Relaxed structures: Pbam Ca2SnO4(010) on I41/amd ZrSiO4(100)

2 cells of Ca2SnO4(010) on 1 of ZrSiO4(100), with [100] along [001]; the film is strained by +4.2% and +1.1% in the plane and −2.2% along its normal. The learned potential PET-MAD placed the film on the substrate, for up to three pairs of terminations. DFT then relaxed up to 6 Å on each side of the interface, with the rest of the substrate held and the rest of the film rigid, and the same atoms of each slab alone.

The interface (16 Ca, 80 O, 12 Si, 8 Sn and 12 Zr atoms), relaxed in r2SCAN+rVV10:
128
Lattice="5.9897 0 0 0 6.6055 0 0 0 51.2" pbc="T T F"
O 4.749 3.301 6.819
O 5.731 6.604 6.817
O 3.387 1.187 7.863
O 1.107 2.111 7.862
Si 5.958 3.301 7.877
O 1.106 4.492 7.861
O 3.385 5.413 7.86
Si 4.524 6.603 7.877
Zr 3.065 3.301 8.038
Zr 1.425 6.603 8.037
O 4.981 3.302 9.225
O 5.503 6.604 9.224
O 2.592 3.302 10.075
O 1.899 6.604 10.075
Zr 5.971 0 11.288
O 4.055 1.22 11.295
O 0.436 2.082 11.296
Si 1.505 3.302 11.292
Zr 4.512 3.303 11.288
O 0.436 4.522 11.296
O 4.056 5.385 11.296
Si 2.987 6.604 11.291
O 1.922 0 12.51
O 2.571 3.303 12.51
O 5.565 0 13.377
O 4.917 3.303 13.377
Zr 1.497 0 14.595
Si 4.492 0 14.595
O 3.419 1.218 14.595
O 1.073 2.085 14.595
Si 0 3.303 14.595
Zr 2.995 3.303 14.595
O 1.073 4.521 14.595
O 3.419 5.387 14.595
O 5.565 0 15.813
O 4.917 3.303 15.813
O 1.922 0 16.679
O 2.571 3.303 16.679
Zr 0 0 17.898
Si 2.995 0 17.898
O 4.068 1.218 17.898
O 0.424 2.085 17.898
Si 1.497 3.303 17.898
Zr 4.492 3.303 17.898
O 0.424 4.521 17.898
O 4.068 5.387 17.898
O 1.922 0 19.116
O 2.571 3.303 19.116
O 5.565 0 19.982
O 4.917 3.303 19.982
Zr 1.485 0 21.191
Si 4.478 0 21.185
O 3.412 1.22 21.181
O 1.063 2.085 21.204
Zr 3.002 3.303 21.191
Si 5.977 3.303 21.222
O 1.063 4.521 21.204
O 3.413 5.386 21.181
O 5.535 0.001 22.413
O 4.925 3.304 22.459
O 1.906 0.001 23.254
O 2.575 3.304 23.252
Si 1.49 3.304 24.416
Si 2.972 0.001 24.472
Zr 5.919 0.001 24.486
O 4.036 1.231 24.486
O 0.434 2.068 24.502
O 0.434 4.541 24.502
O 4.036 5.377 24.486
Zr 4.474 3.304 24.632
O 1.917 0.002 25.691
O 2.438 3.304 25.736
O 5.533 0.002 26.591
O 5.276 3.304 26.574
Ca 1.158 1.697 26.977
Ca 1.158 4.911 26.977
O 3.175 1.63 28.135
O 3.175 4.979 28.135
Sn 4.531 0.002 28.411
Sn 4.476 3.305 28.444
O 5.843 1.673 28.925
O 5.843 4.936 28.925
O 3.838 0.002 30.346
Ca 2.105 1.645 30.304
Ca 2.104 4.964 30.303
O 3.8 3.305 30.362
O 0.808 0.002 31.346
O 0.807 3.305 31.348
Ca 5.072 1.653 31.443
Ca 5.072 4.957 31.443
O 2.905 1.655 32.736
O 2.905 4.958 32.736
Sn 1.582 0.001 33.213
Sn 1.582 3.304 33.213
O 0.257 1.65 33.692
O 0.257 4.953 33.692
Ca 4.103 1.667 34.954
Ca 4.103 4.969 34.954
O 2.37 0.012 35.077
O 2.37 3.315 35.077
O 5.365 0.013 36.085
O 5.365 3.316 36.085
Ca 1.108 1.666 36.208
Ca 1.108 4.969 36.208
O 3.252 1.651 37.471
O 3.252 4.954 37.471
Sn 4.576 0.002 37.949
Sn 4.576 3.305 37.949
O 5.9 1.657 38.426
O 5.9 4.959 38.426
Ca 2.051 1.639 39.688
Ca 2.051 4.941 39.688
O 3.785 3.299 39.795
O 3.785 6.601 39.795
O 0.776 3.296 40.83
O 0.776 6.599 40.83
Ca 5.065 1.648 40.874
Ca 5.065 4.95 40.874
O 2.846 1.644 42.098
O 2.846 4.947 42.098
Sn 1.554 3.296 42.712
Sn 1.554 6.599 42.712
O 0.184 1.645 43.137
O 0.184 4.948 43.137
Ca 4.022 1.643 44.113
Ca 4.022 4.946 44.113
O 2.67 3.295 44.393
O 2.67 6.597 44.393

The strained slab of Pbam Ca2SnO4(010) alone (16 Ca, 32 O and 8 Sn atoms), relaxed in r2SCAN+rVV10:
56
Lattice="5.9897 0 0 0 6.6055 0 0 0 30.72" pbc="T T F"
O 5.679 0.003 6.538
O 5.679 3.306 6.538
Ca 1.034 1.654 6.828
Ca 1.034 4.957 6.827
O 3.195 1.655 7.788
O 3.195 4.958 7.788
Sn 4.556 0.003 8.213
Sn 4.556 3.306 8.213
O 5.849 1.655 8.831
O 5.849 4.957 8.831
O 3.777 0.004 10.096
Ca 2.082 1.655 10.077
O 3.777 3.306 10.096
Ca 2.082 4.958 10.076
O 0.798 0.003 11.142
O 0.798 3.306 11.142
Ca 5.061 1.655 11.22
Ca 5.061 4.957 11.221
O 2.901 1.657 12.521
O 2.901 4.96 12.521
Sn 1.578 0.003 12.999
Sn 1.578 3.306 12.999
O 0.253 1.652 13.477
O 0.253 4.955 13.477
Ca 4.099 1.669 14.74
Ca 4.099 4.971 14.74
O 2.366 0.014 14.863
O 2.366 3.317 14.863
O 5.361 0.015 15.871
O 5.361 3.317 15.871
Ca 1.104 1.668 15.993
Ca 1.104 4.971 15.993
O 3.248 1.653 17.257
O 3.248 4.956 17.257
Sn 4.572 0.004 17.735
Sn 4.572 3.307 17.735
O 5.896 1.659 18.211
O 5.896 4.961 18.211
Ca 2.047 1.641 19.474
Ca 2.047 4.943 19.474
O 3.781 3.301 19.581
O 3.781 6.603 19.581
O 0.772 3.298 20.616
O 0.772 6.601 20.616
Ca 5.061 1.65 20.659
Ca 5.061 4.952 20.659
O 2.842 1.646 21.884
O 2.842 4.949 21.884
Sn 1.551 3.298 22.498
Sn 1.551 6.601 22.498
O 0.18 1.647 22.922
O 0.18 4.95 22.922
Ca 4.018 1.646 23.899
Ca 4.018 4.948 23.899
O 2.666 3.297 24.179
O 2.666 6.599 24.179

The interface (16 Ca, 80 O, 12 Si, 8 Sn and 12 Zr atoms), relaxed in r2SCAN+rVV10:
128
Lattice="5.9897 0 0 0 6.6055 0 0 0 51.2" pbc="T T F"
O 4.749 3.301 6.713
O 5.731 6.604 6.711
O 3.387 1.187 7.757
O 1.107 2.111 7.755
Si 5.958 3.301 7.77
O 1.106 4.492 7.754
O 3.385 5.413 7.754
Si 4.524 6.603 7.771
Zr 3.065 3.301 7.932
Zr 1.425 6.603 7.931
O 4.981 3.302 9.119
O 5.503 6.604 9.118
O 2.592 3.302 9.969
O 1.899 6.604 9.969
Zr 5.971 0 11.182
O 4.055 1.22 11.189
O 0.436 2.082 11.189
Si 1.505 3.302 11.185
Zr 4.512 3.303 11.182
O 0.436 4.522 11.19
O 4.056 5.385 11.19
Si 2.987 6.604 11.185
O 1.922 0 12.404
O 2.571 3.303 12.404
O 5.565 0 13.27
O 4.917 3.303 13.27
Zr 1.497 0 14.488
Si 4.492 0 14.488
O 3.419 1.218 14.488
O 1.073 2.085 14.488
Si 0 3.303 14.488
Zr 2.995 3.303 14.488
O 1.073 4.521 14.488
O 3.419 5.387 14.488
O 5.565 0 15.707
O 4.917 3.303 15.707
O 1.922 0 16.573
O 2.571 3.303 16.573
Zr 0 0 17.791
Si 2.995 0 17.791
O 4.068 1.218 17.791
O 0.424 2.085 17.791
Si 1.497 3.303 17.791
Zr 4.492 3.303 17.791
O 0.424 4.521 17.791
O 4.068 5.387 17.791
O 1.922 0 19.009
O 2.571 3.303 19.009
O 5.565 0 19.876
O 4.917 3.303 19.876
Zr 1.487 0 21.078
Si 4.503 0 21.115
O 3.43 1.22 21.089
O 1.074 2.082 21.071
Si 0.009 3.303 21.087
Zr 3.008 3.303 21.076
O 1.074 4.524 21.071
O 3.43 5.386 21.089
O 4.955 3.303 22.329
O 5.543 0 22.363
O 1.927 0 23.12
O 2.566 3.303 23.117
Si 2.991 0 24.299
Si 1.52 3.303 24.339
O 4.051 1.234 24.431
O 0.456 2.072 24.423
Zr 4.555 3.303 24.427
O 0.456 4.534 24.423
O 4.051 5.372 24.431
Zr 5.982 0 24.544
O 2.601 3.303 25.532
O 2.006 0 25.587
O 5.287 0 26.559
O 4.984 3.303 26.56
Ca 3.294 1.622 26.927
Ca 3.295 4.984 26.927
Ca 0.226 1.661 27.939
Ca 0.226 4.944 27.939
O 1.931 0 28.108
O 1.898 3.303 28.062
O 4.152 1.649 29.262
O 4.152 4.956 29.263
Sn 2.799 0 29.891
Sn 2.799 3.303 29.861
O 1.557 1.659 30.413
O 1.557 4.946 30.413
Ca 5.41 1.653 31.57
Ca 5.41 4.95 31.57
O 3.691 0 31.69
O 3.69 3.302 31.673
O 0.673 0.001 32.704
O 0.673 3.304 32.704
Ca 2.406 1.655 32.826
Ca 2.406 4.957 32.826
O 4.55 1.64 34.09
O 4.55 4.942 34.09
Sn 5.874 3.293 34.567
Sn 5.874 6.596 34.567
O 1.208 1.645 35.044
O 1.208 4.948 35.044
Ca 3.349 1.627 36.306
Ca 3.349 4.93 36.306
O 5.086 3.283 36.431
O 5.086 6.586 36.431
O 2.091 3.283 37.438
O 2.091 6.586 37.438
Ca 0.354 1.629 37.561
Ca 0.354 4.932 37.561
O 4.203 1.643 38.823
O 4.203 4.946 38.823
Sn 2.88 3.292 39.301
Sn 2.88 6.595 39.301
O 1.554 1.638 39.744
O 1.554 4.941 39.744
Ca 5.412 1.64 40.958
Ca 5.412 4.942 40.958
O 3.669 3.292 41.162
O 3.669 6.594 41.162
O 0.685 3.291 42.087
O 0.685 6.594 42.087
Ca 2.417 1.639 42.366
Ca 2.417 4.942 42.366
O 4.5 1.641 43.502
O 4.5 4.944 43.502
Sn 5.803 3.293 43.888
Sn 5.803 6.596 43.888
O 0.927 1.641 44.5
O 0.927 4.944 44.5

The strained slab of Pbam Ca2SnO4(010) alone (16 Ca, 32 O and 8 Sn atoms), relaxed in r2SCAN+rVV10:
56
Lattice="5.9897 0 0 0 6.6055 0 0 0 30.72" pbc="T T F"
O 5.203 3.301 6.648
O 5.203 6.604 6.647
Ca 3.713 1.65 6.665
Ca 3.713 4.953 6.665
O 2.196 3.301 7.492
O 2.196 6.604 7.492
Ca 0.441 1.65 7.66
Ca 0.441 4.953 7.66
O 4.207 1.65 9.005
O 4.207 4.953 9.004
Sn 2.88 3.302 9.422
Sn 2.88 6.604 9.422
O 1.556 1.65 9.868
O 1.555 4.953 9.868
Ca 5.38 1.649 11.161
Ca 5.38 4.952 11.161
O 3.641 3.302 11.294
O 3.641 6.604 11.294
O 0.656 0 12.273
O 0.656 3.303 12.273
Ca 2.389 1.653 12.395
Ca 2.389 4.956 12.395
O 4.532 1.638 13.659
O 4.532 4.941 13.659
Sn 5.857 3.292 14.136
Sn 5.857 6.595 14.136
O 1.191 1.644 14.613
O 1.191 4.947 14.613
Ca 3.332 1.626 15.875
Ca 3.332 4.928 15.875
O 5.069 3.282 16
O 5.069 6.584 16
O 2.074 3.282 17.007
O 2.074 6.584 17.007
Ca 0.337 1.628 17.13
Ca 0.337 4.931 17.13
O 4.186 1.642 18.392
O 4.186 4.945 18.392
Sn 2.862 3.291 18.87
Sn 2.862 6.593 18.87
O 1.536 1.637 19.313
O 1.536 4.939 19.313
Ca 5.394 1.638 20.527
Ca 5.394 4.941 20.527
O 3.652 3.291 20.732
O 3.652 6.593 20.732
O 0.668 3.29 21.656
O 0.668 6.593 21.656
Ca 2.4 1.638 21.935
Ca 2.4 4.941 21.935
O 4.483 1.64 23.072
O 4.483 4.942 23.072
Sn 5.786 3.292 23.458
Sn 5.786 6.595 23.458
O 0.91 1.64 24.069
O 0.91 4.943 24.069

The interface (16 Ca, 80 O, 12 Si, 8 Sn and 12 Zr atoms), relaxed in r2SCAN+rVV10:
128
Lattice="5.9897 0 0 0 6.6055 0 0 0 51.2" pbc="T T F"
O 4.749 3.301 6.884
O 5.731 6.604 6.883
O 3.387 1.187 7.928
O 1.107 2.111 7.927
Si 5.958 3.301 7.942
O 1.106 4.492 7.926
O 3.385 5.413 7.926
Si 4.524 6.603 7.942
Zr 3.065 3.301 8.103
Zr 1.425 6.603 8.102
O 4.981 3.302 9.29
O 5.503 6.604 9.29
O 2.592 3.302 10.14
O 1.899 6.604 10.14
Zr 5.971 0 11.353
O 4.055 1.22 11.36
O 0.436 2.082 11.361
Si 1.505 3.302 11.357
Zr 4.512 3.303 11.353
O 0.436 4.522 11.361
O 4.056 5.385 11.361
Si 2.987 6.604 11.356
O 1.922 0 12.575
O 2.571 3.303 12.575
O 5.565 0 13.442
O 4.917 3.303 13.442
Zr 1.497 0 14.66
Si 4.492 0 14.66
O 3.419 1.218 14.66
O 1.073 2.085 14.66
Si 0 3.303 14.66
Zr 2.995 3.303 14.66
O 1.073 4.521 14.66
O 3.419 5.387 14.66
O 5.565 0 15.878
O 4.917 3.303 15.878
O 1.922 0 16.744
O 2.571 3.303 16.744
Zr 0 0 17.963
Si 2.995 0 17.963
O 4.068 1.218 17.963
O 0.424 2.085 17.963
Si 1.497 3.303 17.963
Zr 4.492 3.303 17.963
O 0.424 4.521 17.963
O 4.068 5.387 17.963
O 1.922 0 19.181
O 2.571 3.303 19.181
O 5.565 0 20.047
O 4.917 3.303 20.047
O 3.412 1.219 21.247
O 3.412 5.387 21.247
Zr 1.485 0 21.259
Si 4.48 0 21.254
O 1.067 2.087 21.279
Zr 3.003 3.303 21.26
Si 5.979 3.303 21.281
O 1.067 4.518 21.278
O 5.534 -0.001 22.483
O 4.907 3.303 22.502
O 2.614 3.304 23.35
O 1.925 6.604 23.324
O 0.401 2.076 24.463
Si 1.463 3.3 24.452
O 0.403 4.526 24.466
Si 2.992 6.601 24.534
O 4.039 1.231 24.581
O 4.042 5.369 24.588
Zr 5.94 6.604 24.572
Zr 4.527 3.3 24.66
O 1.892 6.594 25.722
O 2.364 3.289 25.811
O 5.471 0.021 26.654
O 5.264 3.308 26.69
Sn 1.139 3.27 27.468
Sn 1.2 6.575 27.617
O 2.174 1.643 28.084
O 2.171 4.899 28.084
Ca 4.422 1.622 28.97
Ca 4.421 4.898 28.979
O 0.182 3.26 29.261
O 0.17 6.564 29.345
O 3.207 3.263 30.21
O 3.196 6.566 30.2
Ca 1.425 1.625 30.452
Ca 1.425 4.901 30.451
O 5.304 1.618 31.643
O 5.303 4.911 31.641
Sn 3.981 3.262 32.078
Sn 3.981 6.565 32.078
O 2.656 1.609 32.557
O 2.656 4.911 32.557
Ca 0.513 1.625 33.819
Ca 0.513 4.928 33.819
O 4.769 3.273 33.942
O 4.769 6.576 33.942
O 1.774 3.274 34.95
O 1.774 6.577 34.95
Ca 3.507 1.625 35.073
Ca 3.507 4.927 35.073
O 5.651 1.61 36.336
O 5.651 4.912 36.336
Sn 0.986 3.263 36.814
Sn 0.986 6.566 36.814
O 2.31 1.615 37.291
O 2.31 4.918 37.291
Ca 4.45 1.597 38.553
Ca 4.45 4.9 38.553
O 0.198 3.253 38.677
O 0.198 6.556 38.677
O 3.192 3.253 39.684
O 3.192 6.556 39.684
Ca 1.455 1.599 39.808
Ca 1.455 4.902 39.808
O 5.287 1.6 41.084
O 5.287 4.902 41.084
Sn 3.964 3.251 41.547
Sn 3.964 6.554 41.547
O 2.637 1.6 41.961
O 2.637 4.903 41.961
Ca 0.423 1.599 43.307
Ca 0.423 4.902 43.307
O 4.659 3.25 43.466
O 4.659 6.553 43.466
Ca 3.14 1.599 44.315
O 1.651 3.251 44.322
Ca 3.14 4.902 44.315
O 1.651 6.554 44.322

The strained slab of Pbam Ca2SnO4(010) alone (16 Ca, 32 O and 8 Sn atoms), relaxed in r2SCAN+rVV10:
56
Lattice="5.9897 0 0 0 6.6055 0 0 0 30.72" pbc="T T F"
O 5.93 1.609 6.647
O 5.93 4.912 6.647
Sn 1.056 3.26 7.241
Sn 1.056 6.563 7.241
O 2.349 1.609 7.646
O 2.349 4.911 7.646
Ca 4.444 1.609 8.781
Ca 4.445 4.912 8.781
O 0.188 3.26 9.045
O 0.188 6.563 9.045
O 3.196 3.26 9.97
O 3.196 6.563 9.97
Ca 1.451 1.608 10.169
Ca 1.452 4.911 10.168
O 5.307 1.61 11.387
O 5.307 4.913 11.387
Sn 3.984 3.259 11.836
Sn 3.984 6.561 11.836
O 2.659 1.605 12.315
O 2.659 4.908 12.315
Ca 0.516 1.622 13.578
Ca 0.516 4.924 13.578
O 4.772 3.27 13.7
O 4.772 6.572 13.7
O 1.777 3.271 14.708
O 1.777 6.573 14.708
Ca 3.51 1.621 14.831
Ca 3.51 4.924 14.831
O 5.654 1.606 16.094
O 5.654 4.909 16.094
Sn 0.988 3.26 16.572
Sn 0.988 6.563 16.572
O 2.313 1.612 17.049
O 2.313 4.915 17.049
Ca 4.453 1.594 18.311
Ca 4.453 4.896 18.311
O 0.201 3.25 18.435
O 0.201 6.552 18.435
O 3.195 3.25 19.442
O 3.195 6.552 19.442
Ca 1.458 1.596 19.566
Ca 1.458 4.899 19.566
O 5.29 1.596 20.842
O 5.29 4.899 20.842
Sn 3.966 3.248 21.305
Sn 3.966 6.551 21.305
O 2.639 1.597 21.718
O 2.639 4.899 21.718
Ca 0.426 1.596 23.065
Ca 0.426 4.899 23.065
O 4.661 3.247 23.224
O 4.661 6.55 23.224
Ca 3.143 1.596 24.073
O 1.654 3.248 24.08
Ca 3.143 4.899 24.073
O 1.654 6.55 24.08
